Relaxed structures: P6/mmm YSi2(11-20) on P63mc InN(10-10)

3 cells of YSi2(11-20) on 4 of InN(10-10), with [1-100] along [1-210]; the film is strained by +0.5% and −4.0% in the plane and +1.2% along its normal. The learned potential PET-MAD placed the film on the substrate, for up to three pairs of terminations. DFT then relaxed up to 6 Å on each side of the interface, with the rest of the substrate held and the rest of the film rigid, and the same atoms of each slab alone.

The strained slab of P6/mmm YSi2(11-20) alone (36 Si and 18 Y atoms), relaxed in r2SCAN+rVV10:
54
Lattice="7.0808 0 0 0 11.4461 0 0 0 24" pbc="T T F"
Si 1.301 1.557 6.898
Si 3.733 1.556 6.899
Si 1.302 5.372 6.898
Si 3.733 5.372 6.899
Si 1.301 9.188 6.898
Si 3.733 9.187 6.899
Y 6.058 3.464 7.086
Y 6.058 7.28 7.086
Y 6.058 11.095 7.086
Si 0.169 1.557 8.964
Si 4.866 1.557 8.964
Y 2.517 3.465 8.961
Si 0.169 5.372 8.964
Si 4.866 5.372 8.964
Y 2.518 7.28 8.961
Si 0.169 9.188 8.964
Si 4.866 9.188 8.964
Y 2.517 11.095 8.961
Si 1.346 1.557 10.996
Si 3.686 1.556 10.995
Y 6.058 3.465 10.989
Si 1.346 5.373 10.996
Si 3.686 5.372 10.995
Y 6.058 7.28 10.989
Si 1.346 9.188 10.996
Si 3.686 9.187 10.995
Y 6.058 11.095 10.989
Si 0.146 1.555 13.009
Si 4.884 1.559 13.007
Y 2.517 3.465 13.009
Si 0.146 5.371 13.009
Si 4.884 5.374 13.007
Y 2.517 7.28 13.009
Si 0.146 9.186 13.009
Si 4.884 9.19 13.007
Y 2.517 11.096 13.009
Si 1.3 1.56 15.046
Si 3.729 1.556 15.046
Y 6.056 3.463 15.038
Si 1.3 5.375 15.046
Si 3.729 5.371 15.046
Y 6.056 7.279 15.038
Si 1.3 9.191 15.046
Si 3.729 9.186 15.046
Y 6.056 11.094 15.038
Y 2.513 3.464 16.903
Y 2.513 7.28 16.903
Y 2.513 11.095 16.903
Si 0.191 1.554 17.135
Si 4.838 1.55 17.134
Si 0.191 5.37 17.135
Si 4.838 5.365 17.134
Si 0.191 9.185 17.135
Si 4.838 9.181 17.134
